Relaxed surfaces of GaVO4 (P3121)

Miller indices refer to the conventional cell with roughly a = 5.1 Å, c = 11.6 Å. A slab's termination, or an adsorbate's site, needn't be the most stable one. Unless it was free, the lattice is the bulk crystal's, which may come from another functional.

A (01-12) slab (18 Ga, 72 O and 18 V atoms), relaxed in r2SCAN+U with the first 44 atoms held:
108
Lattice="10.5192 0 0 0 14.7611 0 0 0 25.9489" pbc="T T F"
O 1.408 1.877 9.488
O 6.668 1.877 9.488
O 4.009 9.236 9.613
O 9.269 9.236 9.613
O 1.379 11.383 10.25
O 6.639 11.383 10.25
O 4.038 3.98 10.374
O 9.297 3.98 10.374
Ga 1.432 1.531 11.286
Ga 6.692 1.531 11.286
O 0.759 5.663 11.332
O 6.018 5.663 11.332
V 4.065 8.914 11.29
V 9.324 8.914 11.29
O 3.447 13.16 11.327
O 8.707 13.16 11.327
O 0.404 0.06 11.65
O 5.664 0.06 11.65
O 3.122 7.526 11.605
O 8.381 7.526 11.605
V 5.019 4.334 11.723
V 10.279 4.334 11.723
Ga 2.395 11.715 11.723
Ga 7.655 11.715 11.723
O 3.122 1.143 11.842
O 8.381 1.143 11.842
O 0.404 8.608 11.797
O 5.664 8.608 11.797
O 0.759 3.005 12.115
O 6.018 3.005 12.115
O 3.447 10.27 12.12
O 8.707 10.27 12.12
Ga 1.432 7.137 12.161
Ga 6.692 7.137 12.161
V 4.065 14.515 12.157
V 9.324 14.515 12.157
O 4.038 4.688 13.072
O 9.297 4.688 13.072
O 1.379 12.047 13.197
O 6.639 12.047 13.197
O 4.009 14.194 13.834
O 9.269 14.194 13.834
O 1.408 6.791 13.958
O 6.668 6.791 13.958
O 0.565 7.589 7.068
O 5.826 7.589 7.067
O 2.608 0.315 7.261
O 7.866 0.315 7.262
O 3.413 2.994 7.8
O 8.674 2.992 7.799
O 0.763 10.406 7.794
O 6.021 10.407 7.794
O 2.97 5.989 8.034
O 8.229 5.987 8.034
O 2.771 12.345 8.122
O 8.029 12.345 8.122
V 1.324 6.495 8.177
V 6.584 6.495 8.177
Ga 3.749 13.885 8.241
Ga 9.009 13.884 8.243
O 0.402 5.074 8.307
O 5.661 5.075 8.307
O 0.148 13.134 8.317
O 5.407 13.135 8.318
V 2.779 1.543 8.465
V 8.038 1.542 8.465
Ga 0.158 8.823 8.463
Ga 5.418 8.823 8.463
Ga 3.944 4.538 8.613
Ga 9.204 4.537 8.613
V 1.227 11.835 8.612
V 6.486 11.835 8.613
O 3.911 0.628 9.378
O 9.171 0.626 9.378
O 1.175 7.592 9.494
O 6.434 7.593 9.493
O 1.174 1.077 13.953
O 6.433 1.078 13.954
O 3.911 8.042 14.068
O 9.172 8.043 14.069
Ga 3.944 4.131 14.834
Ga 9.204 4.132 14.834
V 1.229 11.595 14.834
V 6.488 11.595 14.834
V 2.779 7.127 14.982
V 8.038 7.127 14.982
Ga 0.159 14.606 14.984
Ga 5.417 14.607 14.985
O 0.401 3.594 15.141
O 5.66 3.593 15.142
O 0.15 10.294 15.132
O 5.41 10.293 15.131
Ga 3.752 9.546 15.206
Ga 9.01 9.547 15.204
V 1.324 2.174 15.27
V 6.585 2.174 15.27
O 2.773 11.085 15.323
O 8.032 11.087 15.324
O 2.969 2.681 15.414
O 8.229 2.682 15.413
O 3.414 5.677 15.646
O 8.674 5.677 15.648
O 0.764 13.023 15.652
O 6.021 13.023 15.652
O 2.609 8.354 16.186
O 7.867 8.354 16.185
O 0.566 1.08 16.379
O 5.826 1.079 16.379

A (01-12) slab with H2O added as an adsorbate (18 Ga, 2 H, 73 O and 18 V atoms), relaxed in r2SCAN+U with the first 32 atoms held:
111
Lattice="10.5192 0 0 0 14.7611 0 0 0 25.9489" pbc="T T F"
O 0.565 7.589 7.069
O 5.826 7.589 7.068
O 2.608 0.315 7.262
O 7.866 0.315 7.263
O 3.413 2.994 7.801
O 8.674 2.992 7.801
O 0.763 10.406 7.795
O 6.021 10.407 7.795
O 2.97 5.989 8.035
O 8.229 5.987 8.035
O 2.771 12.345 8.123
O 8.029 12.345 8.123
V 1.324 6.495 8.178
V 6.584 6.495 8.178
Ga 3.749 13.885 8.242
Ga 9.009 13.884 8.244
O 0.402 5.074 8.308
O 5.661 5.075 8.308
O 0.148 13.134 8.318
O 5.407 13.135 8.319
V 2.779 1.543 8.466
V 8.038 1.542 8.466
Ga 0.158 8.823 8.464
Ga 5.418 8.823 8.464
Ga 3.944 4.538 8.614
Ga 9.204 4.537 8.614
V 1.227 11.835 8.613
V 6.486 11.835 8.614
O 3.911 0.628 9.379
O 9.171 0.626 9.379
O 1.175 7.592 9.495
O 6.434 7.593 9.494
O 1.429 1.777 9.497
O 6.701 1.79 9.508
O 3.987 9.138 9.545
O 9.246 9.133 9.545
O 1.177 11.497 10.278
O 6.458 11.519 10.283
O 3.766 4.33 10.429
O 8.983 4.333 10.419
Ga 1.25 1.562 11.329
Ga 6.511 1.553 11.334
V 3.946 8.932 11.271
V 9.206 8.941 11.273
O 3.022 7.545 11.612
O 8.279 7.559 11.628
O 3.172 13.242 11.563
O 0.198 0.094 11.733
O 5.493 0.066 11.669
O 8.421 13.245 11.729
V 4.713 4.424 11.848
V 9.951 4.437 11.824
O 0.44 5.809 11.797
O 0.288 8.779 11.827
O 5.545 8.774 11.83
Ga 2.166 11.748 11.782
Ga 7.387 11.742 11.832
O 2.953 1.248 11.945
O 0.445 3.082 11.905
O 5.742 3.081 11.938
O 5.706 5.809 11.862
O 8.192 1.245 12.035
O 3.235 10.298 12.015
O 8.504 10.315 12.009
Ga 1.316 7.32 12.274
Ga 6.582 7.331 12.312
V 3.906 14.635 12.264
V 9.152 14.651 12.374
O 3.644 4.431 13.19
O 8.894 4.474 13.169
O 6.204 11.81 13.232
O 1.002 11.881 13.215
O 1.198 1.453 14.033
O 3.995 14.443 13.963
O 6.262 1.318 14.146
O 1.607 7.271 14.107
O 6.891 7.335 14.14
O 9.327 14.5 14.104
O 4.144 8.324 14.185
O 9.424 8.398 14.203
V 1.339 11.787 14.872
V 6.527 11.766 14.905
Ga 3.913 4.29 15
Ga 9.107 4.287 14.982
O 2.94 11.271 15.016
Ga 0.297 0.117 15.053
V 2.985 7.441 15.099
V 8.284 7.487 15.118
O 8.176 11.356 15.068
O 0.362 3.879 15.242
Ga 5.236 0.065 15.305
O 5.646 3.833 15.275
V 6.534 2.376 15.448
V 1.297 2.473 15.415
Ga 3.976 9.793 15.369
Ga 9.207 9.881 15.367
O 1.248 13.395 15.545
O 8.188 2.859 15.646
O 6.241 13.305 15.557
O 2.922 2.926 15.746
O 3.544 5.933 15.694
O 8.817 5.952 15.675
O 5.57 10.561 15.686
O 0.298 10.676 15.657
H 2.882 14.101 16.246
O 2.848 8.643 16.346
O 8.157 8.677 16.375
O 0.596 1.315 16.494
O 5.832 1.346 16.631
O 3.739 14.393 16.619
H 3.581 0.348 17.247

A (01-12) slab with H2O added as an adsorbate (18 Ga, 2 H, 73 O and 18 V atoms), relaxed in r2SCAN+U with the first 32 atoms held:
111
Lattice="10.5192 0 0 0 14.7611 0 0 0 25.9489" pbc="T T F"
O 0.565 7.589 7.069
O 5.826 7.589 7.068
O 2.608 0.315 7.262
O 7.866 0.315 7.263
O 3.413 2.994 7.801
O 8.674 2.992 7.801
O 0.763 10.406 7.795
O 6.021 10.407 7.795
O 2.97 5.989 8.035
O 8.229 5.987 8.035
O 2.771 12.345 8.123
O 8.029 12.345 8.123
V 1.324 6.495 8.178
V 6.584 6.495 8.178
Ga 3.749 13.885 8.242
Ga 9.009 13.884 8.244
O 0.402 5.074 8.308
O 5.661 5.075 8.308
O 0.148 13.134 8.318
O 5.407 13.135 8.319
V 2.779 1.543 8.466
V 8.038 1.542 8.466
Ga 0.158 8.823 8.464
Ga 5.418 8.823 8.464
Ga 3.944 4.538 8.614
Ga 9.204 4.537 8.614
V 1.227 11.835 8.613
V 6.486 11.835 8.614
O 3.911 0.628 9.379
O 9.171 0.626 9.379
O 1.175 7.592 9.495
O 6.434 7.593 9.494
O 1.433 1.796 9.501
O 6.68 1.777 9.487
O 4.003 9.109 9.561
O 9.247 9.111 9.552
O 1.192 11.539 10.292
O 6.471 11.502 10.276
O 8.923 4.24 10.399
O 3.714 4.343 10.419
Ga 1.245 1.595 11.33
Ga 6.481 1.568 11.313
V 3.927 8.92 11.288
V 9.202 8.918 11.28
O 0.408 5.772 11.544
O 3.016 7.521 11.628
O 8.464 13.273 11.646
O 0.216 0.119 11.732
O 5.456 0.09 11.721
O 8.247 7.554 11.651
O 3.13 13.277 11.714
V 4.653 4.427 11.842
V 9.916 4.434 11.777
O 5.675 5.79 11.85
O 0.267 8.708 11.845
Ga 2.133 11.752 11.845
Ga 7.457 11.764 11.784
O 0.407 3.08 11.945
O 5.663 3.07 11.917
O 5.491 8.749 11.942
O 2.944 1.288 11.968
O 8.188 1.28 11.95
O 3.251 10.326 11.954
O 8.538 10.321 12.002
Ga 1.318 7.218 12.217
Ga 6.557 7.299 12.316
V 3.877 14.683 12.346
V 9.149 14.694 12.32
O 8.887 4.6 13.149
O 3.557 4.452 13.16
O 6.256 11.939 13.154
O 1.103 11.781 13.359
O 6.421 1.423 14.046
O 1.261 6.864 14.032
O 1.182 1.419 14.082
O 4.002 14.574 14.074
O 9.249 14.578 14.051
O 6.798 7.299 14.166
H 0.427 7.271 14.325
O 9.348 8.378 14.26
O 3.046 8.649 14.33
V 6.519 11.761 14.822
Ga 3.768 4.36 14.977
Ga 9.075 4.352 14.953
O 8.154 11.326 15.031
Ga 0.188 0.139 15.095
Ga 5.491 0.107 15.084
V 1.271 11.769 15.058
O 0.302 3.887 15.204
O 5.527 3.89 15.175
V 8.172 7.495 15.16
V 1.231 2.479 15.438
V 6.471 2.487 15.395
O 5.541 10.497 15.41
Ga 3.851 9.852 15.47
Ga 9.161 9.863 15.452
O 2.87 11.415 15.494
V 2.603 7.514 15.646
O 0.895 13.33 15.642
O 6.208 13.278 15.569
O 8.081 3.016 15.702
O 3.381 6.003 15.662
O 8.824 6.002 15.719
O 2.831 3.006 15.783
O 0.263 10.57 15.774
H 0.478 6.705 16.418
O 8.023 8.685 16.402
O 0.444 1.376 16.507
O 5.741 1.361 16.48
O 1.031 7.494 16.508
O 3.465 8.534 16.744

A (01-12) slab with H2O added as an adsorbate (18 Ga, 2 H, 73 O and 18 V atoms), relaxed in r2SCAN+U with the first 32 atoms held:
111
Lattice="10.5192 0 0 0 14.7611 0 0 0 25.9489" pbc="T T F"
O 0.565 7.589 7.069
O 5.826 7.589 7.068
O 2.608 0.315 7.262
O 7.866 0.315 7.263
O 3.413 2.994 7.801
O 8.674 2.992 7.801
O 0.763 10.406 7.795
O 6.021 10.407 7.795
O 2.97 5.989 8.035
O 8.229 5.987 8.035
O 2.771 12.345 8.123
O 8.029 12.345 8.123
V 1.324 6.495 8.178
V 6.584 6.495 8.178
Ga 3.749 13.885 8.242
Ga 9.009 13.884 8.244
O 0.402 5.074 8.308
O 5.661 5.075 8.308
O 0.148 13.134 8.318
O 5.407 13.135 8.319
V 2.779 1.543 8.466
V 8.038 1.542 8.466
Ga 0.158 8.823 8.464
Ga 5.418 8.823 8.464
Ga 3.944 4.538 8.614
Ga 9.204 4.537 8.614
V 1.227 11.835 8.613
V 6.486 11.835 8.614
O 3.911 0.628 9.379
O 9.171 0.626 9.379
O 1.175 7.592 9.495
O 6.434 7.593 9.494
O 1.429 1.777 9.497
O 6.701 1.791 9.507
O 3.988 9.139 9.545
O 9.245 9.132 9.545
O 1.177 11.496 10.278
O 6.46 11.521 10.283
O 3.766 4.332 10.429
O 8.984 4.329 10.419
Ga 1.251 1.559 11.328
Ga 6.511 1.554 11.332
V 3.946 8.932 11.27
V 9.204 8.942 11.273
O 3.023 7.545 11.609
O 8.277 7.56 11.629
O 3.173 13.241 11.556
O 0.197 0.095 11.735
O 5.495 0.065 11.662
O 8.419 13.247 11.733
V 4.712 4.424 11.849
V 9.954 4.435 11.821
O 0.444 5.806 11.786
O 0.286 8.776 11.826
O 5.545 8.774 11.83
Ga 2.166 11.748 11.782
Ga 7.387 11.743 11.834
O 2.954 1.247 11.944
O 0.447 3.079 11.907
O 5.744 3.083 11.935
O 5.702 5.811 11.867
O 8.191 1.247 12.036
O 3.233 10.298 12.015
O 8.504 10.317 12.008
Ga 1.317 7.318 12.268
Ga 6.58 7.332 12.315
V 3.908 14.632 12.258
V 9.151 14.653 12.376
O 3.643 4.423 13.191
O 8.901 4.48 13.168
O 6.202 11.809 13.233
O 1.003 11.885 13.215
O 1.202 1.45 14.041
O 4 14.436 13.954
O 6.254 1.319 14.142
O 1.605 7.264 14.101
O 6.891 7.335 14.143
O 9.323 14.504 14.107
O 4.14 8.319 14.182
O 9.422 8.403 14.203
V 1.337 11.789 14.873
V 6.518 11.764 14.907
Ga 3.913 4.285 15.002
Ga 9.113 4.289 14.981
O 2.937 11.269 15.018
Ga 0.291 0.118 15.058
V 2.981 7.436 15.095
V 8.285 7.488 15.119
O 8.168 11.36 15.075
O 0.367 3.875 15.246
Ga 5.229 0.068 15.306
O 5.647 3.833 15.276
V 6.537 2.376 15.443
V 1.301 2.469 15.422
Ga 3.97 9.788 15.366
Ga 9.201 9.884 15.368
O 1.245 13.398 15.547
O 8.191 2.858 15.634
O 6.22 13.3 15.561
O 3.539 5.928 15.691
O 8.822 5.953 15.673
O 5.566 10.552 15.681
O 0.293 10.68 15.655
O 2.926 2.922 15.752
H 2.866 14.105 16.233
O 2.842 8.638 16.341
O 8.157 8.676 16.377
O 0.597 1.312 16.501
O 5.844 1.346 16.628
O 3.709 14.439 16.606
H 3.518 0.414 17.199

A (01-12) slab with NH3 added as an adsorbate (18 Ga, 3 H, 1 N, 72 O and 18 V atoms), relaxed in r2SCAN+U with the first 32 atoms held:
112
Lattice="10.5192 0 0 0 14.7611 0 0 0 25.9489" pbc="T T F"
O 0.565 7.589 7.069
O 5.826 7.589 7.068
O 2.608 0.315 7.262
O 7.866 0.315 7.263
O 3.413 2.994 7.801
O 8.674 2.992 7.801
O 0.763 10.406 7.795
O 6.021 10.407 7.795
O 2.97 5.989 8.035
O 8.229 5.987 8.035
O 2.771 12.345 8.123
O 8.029 12.345 8.123
V 1.324 6.495 8.178
V 6.584 6.495 8.178
Ga 3.749 13.885 8.242
Ga 9.009 13.884 8.244
O 0.402 5.074 8.308
O 5.661 5.075 8.308
O 0.148 13.134 8.318
O 5.407 13.135 8.319
V 2.779 1.543 8.466
V 8.038 1.542 8.466
Ga 0.158 8.823 8.464
Ga 5.418 8.823 8.464
Ga 3.944 4.538 8.614
Ga 9.204 4.537 8.614
V 1.227 11.835 8.613
V 6.486 11.835 8.614
O 3.911 0.628 9.379
O 9.171 0.626 9.379
O 1.175 7.592 9.495
O 6.434 7.593 9.494
O 1.421 1.776 9.485
O 6.691 1.799 9.498
O 9.239 9.127 9.537
O 4.004 9.16 9.559
O 1.166 11.475 10.273
O 6.461 11.531 10.285
O 3.798 4.319 10.437
O 8.961 4.304 10.409
Ga 1.218 1.558 11.315
Ga 6.515 1.575 11.314
V 3.965 8.937 11.282
V 9.204 8.947 11.268
O 3.204 13.225 11.342
O 3.035 7.549 11.591
O 8.28 7.567 11.634
O 0.162 0.103 11.738
O 5.508 0.088 11.694
O 0.478 5.799 11.665
Ga 2.199 11.755 11.744
V 9.965 4.451 11.787
O 0.292 8.782 11.801
O 5.558 8.762 11.849
Ga 7.376 11.74 11.846
O 8.384 13.262 11.802
O 2.928 1.215 11.902
O 0.434 3.077 11.909
V 4.732 4.42 11.87
O 5.736 5.797 11.873
O 5.742 3.06 11.997
O 3.255 10.307 12.032
O 8.514 10.333 11.997
O 8.158 1.26 12.088
V 3.882 14.594 12.143
Ga 1.316 7.309 12.209
Ga 6.595 7.321 12.349
V 9.132 14.67 12.421
O 8.949 4.582 13.148
O 3.675 4.447 13.216
O 6.175 11.767 13.237
O 1.101 11.98 13.209
O 3.877 14.255 13.827
O 1.254 1.457 14.024
O 1.542 7.216 14.047
O 9.342 14.545 14.143
O 6.91 7.343 14.172
O 4.072 8.275 14.162
O 9.411 8.481 14.168
O 6.164 1.274 14.611
V 6.465 11.672 14.914
V 1.38 11.855 14.879
Ga 3.995 4.321 15.032
Ga 9.207 4.371 14.957
Ga 0.325 0.165 15.076
O 0.483 3.951 15.14
V 2.895 7.41 15.07
V 8.325 7.54 15.116
O 2.976 11.313 15.085
O 8.131 11.377 15.107
Ga 5.124 14.666 15.109
O 5.736 4.003 15.319
Ga 3.907 9.751 15.341
V 1.356 2.521 15.372
Ga 9.223 9.935 15.366
O 5.569 10.394 15.635
O 0.313 10.732 15.608
O 6.035 13.161 15.625
O 1.216 13.422 15.591
V 6.632 2.568 15.731
O 3.006 2.91 15.735
O 8.336 2.967 15.656
O 3.447 5.924 15.709
O 8.948 6.039 15.654
O 2.737 8.632 16.298
O 8.215 8.714 16.391
O 0.626 1.411 16.476
H 3.682 1.287 16.606
N 4.014 0.319 16.695
H 3.208 14.464 16.774
O 6.214 2.05 17.192
H 4.574 0.279 17.543

A (01-12) slab with NH3 added as an adsorbate (18 Ga, 3 H, 1 N, 72 O and 18 V atoms), relaxed in r2SCAN+U with the first 32 atoms held:
112
Lattice="10.5192 0 0 0 14.7611 0 0 0 25.9489" pbc="T T F"
O 0.565 7.589 7.069
O 5.826 7.589 7.068
O 2.608 0.315 7.262
O 7.866 0.315 7.263
O 3.413 2.994 7.801
O 8.674 2.992 7.801
O 0.763 10.406 7.795
O 6.021 10.407 7.795
O 2.97 5.989 8.035
O 8.229 5.987 8.035
O 2.771 12.345 8.123
O 8.029 12.345 8.123
V 1.324 6.495 8.178
V 6.584 6.495 8.178
Ga 3.749 13.885 8.242
Ga 9.009 13.884 8.244
O 0.402 5.074 8.308
O 5.661 5.075 8.308
O 0.148 13.134 8.318
O 5.407 13.135 8.319
V 2.779 1.543 8.466
V 8.038 1.542 8.466
Ga 0.158 8.823 8.464
Ga 5.418 8.823 8.464
Ga 3.944 4.538 8.614
Ga 9.204 4.537 8.614
V 1.227 11.835 8.613
V 6.486 11.835 8.614
O 3.911 0.628 9.379
O 9.171 0.626 9.379
O 1.175 7.592 9.495
O 6.434 7.593 9.494
O 1.368 1.777 9.417
O 6.695 1.804 9.499
O 9.233 9.107 9.531
O 3.997 9.135 9.556
O 1.15 11.471 10.269
O 6.484 11.549 10.286
O 3.767 4.289 10.435
O 9.01 4.264 10.409
Ga 1.1 1.49 11.189
Ga 6.503 1.573 11.316
V 3.951 8.918 11.283
V 9.19 8.914 11.262
O 3.214 13.183 11.258
O 5.455 0.106 11.634
O 3.024 7.53 11.605
O 8.259 7.533 11.613
O 0.096 0.051 11.729
O 0.531 5.735 11.697
Ga 2.184 11.744 11.745
V 9.998 4.4 11.799
O 5.701 5.78 11.844
O 0.274 8.736 11.802
O 5.546 8.741 11.844
V 4.699 4.407 11.874
Ga 7.34 11.697 11.895
O 2.728 1.12 12.037
O 0.428 2.987 11.959
O 5.714 3.05 11.993
O 3.236 10.293 12.011
O 8.507 10.303 11.985
O 8.326 13.24 11.992
O 8.124 1.246 12.115
V 3.863 14.525 12.119
Ga 1.312 7.283 12.246
Ga 6.578 7.296 12.335
V 9.098 14.67 12.507
O 8.963 4.554 13.133
O 3.669 4.433 13.246
O 6.115 11.646 13.246
O 1.106 12.017 13.207
H 2.109 1.248 13.373
O 3.906 14.123 13.736
O 1.537 7.234 14.079
O 9.345 8.399 14.129
O 1.483 1.337 14.182
O 6.861 7.257 14.159
O 4.032 8.413 14.174
O 9.406 14.683 14.209
O 5.98 1.238 14.665
Ga 9.158 4.285 14.948
V 6.448 11.674 14.929
V 1.315 11.809 14.888
O 0.481 3.891 15.089
Ga 4.063 4.439 15.062
V 2.897 7.504 15.085
V 8.283 7.458 15.099
O 2.932 11.363 15.137
O 8.128 11.357 15.099
Ga 0.37 0.144 15.228
O 5.773 4.019 15.306
Ga 9.16 9.873 15.319
Ga 4.908 14.671 15.295
Ga 3.893 9.833 15.433
V 1.444 2.592 15.521
O 0.3 10.585 15.507
O 6.045 13.19 15.524
O 8.319 2.841 15.558
O 8.922 5.957 15.638
V 6.584 2.516 15.716
O 3.55 6.055 15.703
O 5.549 10.448 15.748
O 1.02 13.299 15.698
O 2.972 3.174 15.92
O 2.717 8.683 16.344
O 8.174 8.641 16.358
N 3.577 0.247 16.519
O 0.583 1.5 16.516
H 3.236 14.162 16.963
O 6.22 2.082 17.205
H 3.92 0.858 17.253

A (01-12) slab with NH3 added as an adsorbate (18 Ga, 3 H, 1 N, 72 O and 18 V atoms), relaxed in r2SCAN+U with the first 32 atoms held:
112
Lattice="10.5192 0 0 0 14.7611 0 0 0 25.9489" pbc="T T F"
O 0.565 7.589 7.069
O 5.826 7.589 7.068
O 2.608 0.315 7.262
O 7.866 0.315 7.263
O 3.413 2.994 7.801
O 8.674 2.992 7.801
O 0.763 10.406 7.795
O 6.021 10.407 7.795
O 2.97 5.989 8.035
O 8.229 5.987 8.035
O 2.771 12.345 8.123
O 8.029 12.345 8.123
V 1.324 6.495 8.178
V 6.584 6.495 8.178
Ga 3.749 13.885 8.242
Ga 9.009 13.884 8.244
O 0.402 5.074 8.308
O 5.661 5.075 8.308
O 0.148 13.134 8.318
O 5.407 13.135 8.319
V 2.779 1.543 8.466
V 8.038 1.542 8.466
Ga 0.158 8.823 8.464
Ga 5.418 8.823 8.464
Ga 3.944 4.538 8.614
Ga 9.204 4.537 8.614
V 1.227 11.835 8.613
V 6.486 11.835 8.614
O 3.911 0.628 9.379
O 9.171 0.626 9.379
O 1.175 7.592 9.495
O 6.434 7.593 9.494
O 1.421 1.776 9.486
O 6.69 1.796 9.497
O 9.238 9.126 9.536
O 4.004 9.159 9.559
O 1.169 11.477 10.274
O 6.459 11.531 10.285
O 3.8 4.316 10.437
O 8.96 4.303 10.408
Ga 1.216 1.558 11.315
Ga 6.515 1.572 11.313
V 3.964 8.935 11.281
V 9.202 8.946 11.267
O 3.201 13.226 11.369
O 3.034 7.547 11.589
O 8.279 7.566 11.633
O 0.162 0.1 11.735
O 5.504 0.09 11.706
O 0.481 5.796 11.66
V 9.965 4.451 11.785
O 0.29 8.78 11.801
O 5.557 8.76 11.85
Ga 7.374 11.739 11.845
Ga 2.195 11.752 11.75
O 8.384 13.26 11.797
O 2.928 1.218 11.903
O 0.43 3.075 11.911
V 4.735 4.417 11.869
O 5.736 5.796 11.87
O 5.749 3.06 11.995
O 3.253 10.303 12.032
O 8.512 10.332 11.995
O 8.157 1.257 12.086
Ga 1.316 7.308 12.207
V 3.88 14.599 12.161
Ga 6.595 7.32 12.348
V 9.132 14.667 12.417
O 8.948 4.591 13.144
O 3.684 4.441 13.219
O 6.173 11.768 13.235
O 1.09 11.966 13.211
O 3.872 14.278 13.849
O 1.25 1.449 14.017
O 1.538 7.212 14.044
O 9.341 14.543 14.139
O 6.906 7.337 14.171
O 4.069 8.27 14.16
O 9.404 8.483 14.167
O 6.175 1.275 14.641
V 6.46 11.669 14.913
V 1.372 11.845 14.881
Ga 3.996 4.315 15.036
Ga 9.214 4.38 14.951
Ga 0.326 0.159 15.074
O 0.487 3.951 15.126
V 2.891 7.404 15.068
V 8.32 7.54 15.117
O 2.971 11.308 15.084
O 8.126 11.376 15.108
Ga 5.125 14.669 15.128
O 5.732 3.997 15.349
Ga 3.902 9.747 15.338
V 1.352 2.517 15.363
Ga 9.217 9.934 15.369
O 5.565 10.387 15.629
O 0.309 10.721 15.615
O 6.025 13.154 15.628
O 1.2 13.41 15.589
O 3.002 2.902 15.731
O 8.344 2.976 15.652
O 3.441 5.918 15.708
O 8.952 6.043 15.655
V 6.646 2.572 15.752
O 2.733 8.626 16.295
O 8.207 8.712 16.391
O 0.618 1.413 16.469
H 3.631 1.282 16.576
N 4.076 0.371 16.74
H 3.359 14.451 16.978
O 6.257 2.056 17.224
H 4.719 0.512 17.517

A (01-12) slab (18 Ga, 72 O and 18 V atoms), relaxed in r2SCAN+U with the first 32 atoms held:
108
Lattice="10.5192 0 0 0 14.7611 0 0 0 25.9489" pbc="T T F"
O 0.565 7.589 7.069
O 5.826 7.589 7.068
O 2.608 0.315 7.262
O 7.866 0.315 7.263
O 3.413 2.994 7.801
O 8.674 2.992 7.801
O 0.763 10.406 7.795
O 6.021 10.407 7.795
O 2.97 5.989 8.035
O 8.229 5.987 8.035
O 2.771 12.345 8.123
O 8.029 12.345 8.123
V 1.324 6.495 8.178
V 6.584 6.495 8.178
Ga 3.749 13.885 8.242
Ga 9.009 13.884 8.244
O 0.402 5.074 8.308
O 5.661 5.075 8.308
O 0.148 13.134 8.318
O 5.407 13.135 8.319
V 2.779 1.543 8.466
V 8.038 1.542 8.466
Ga 0.158 8.823 8.464
Ga 5.418 8.823 8.464
Ga 3.944 4.538 8.614
Ga 9.204 4.537 8.614
V 1.227 11.835 8.613
V 6.486 11.835 8.614
O 3.911 0.628 9.379
O 9.171 0.626 9.379
O 1.175 7.592 9.495
O 6.434 7.593 9.494
O 1.431 1.777 9.499
O 6.69 1.778 9.499
O 3.984 9.127 9.543
O 9.244 9.129 9.542
O 1.198 11.524 10.283
O 6.458 11.526 10.283
O 3.73 4.331 10.422
O 8.988 4.332 10.422
Ga 1.244 1.56 11.328
Ga 6.503 1.558 11.327
V 3.936 8.929 11.27
V 9.196 8.93 11.27
O 3.006 7.547 11.62
O 8.268 7.547 11.618
O 0.214 0.082 11.728
O 5.473 0.08 11.727
O 3.153 13.25 11.744
O 8.413 13.25 11.748
V 4.684 4.426 11.836
V 9.941 4.427 11.836
O 0.423 5.804 11.831
O 5.689 5.8 11.827
O 0.277 8.768 11.827
O 5.535 8.765 11.827
Ga 2.134 11.739 11.829
Ga 7.394 11.741 11.831
O 0.442 3.075 11.915
O 5.699 3.071 11.918
O 2.953 1.259 11.953
O 8.212 1.26 11.953
O 3.235 10.305 12.002
O 8.493 10.305 12.003
Ga 1.307 7.317 12.299
Ga 6.569 7.316 12.295
V 3.895 14.67 12.352
V 9.155 14.672 12.354
O 3.617 4.449 13.177
O 8.875 4.443 13.178
O 0.94 11.81 13.228
O 6.199 11.811 13.229
O 1.24 1.416 14.049
O 6.5 1.407 14.051
O 1.6 7.283 14.127
O 6.858 7.286 14.125
O 4.031 14.589 14.083
O 9.293 14.597 14.083
O 4.118 8.381 14.183
O 9.379 8.376 14.186
V 6.53 11.749 14.897
V 1.269 11.75 14.896
Ga 3.895 4.315 14.989
Ga 9.149 4.312 14.99
O 2.909 11.323 15.045
O 8.169 11.321 15.044
Ga 0.272 0.128 15.075
Ga 5.528 0.123 15.075
V 2.989 7.472 15.106
V 8.245 7.471 15.106
O 0.394 3.876 15.181
O 5.657 3.87 15.175
V 1.318 2.464 15.414
V 6.578 2.458 15.413
Ga 3.93 9.845 15.379
Ga 9.19 9.842 15.379
O 1.021 13.312 15.552
O 6.28 13.309 15.556
O 3.58 5.967 15.68
O 8.83 5.964 15.681
O 0.294 10.576 15.681
O 5.554 10.575 15.682
O 2.928 2.961 15.754
O 8.189 2.954 15.755
O 2.846 8.659 16.363
O 8.104 8.658 16.362
O 0.547 1.355 16.487
O 5.801 1.352 16.487
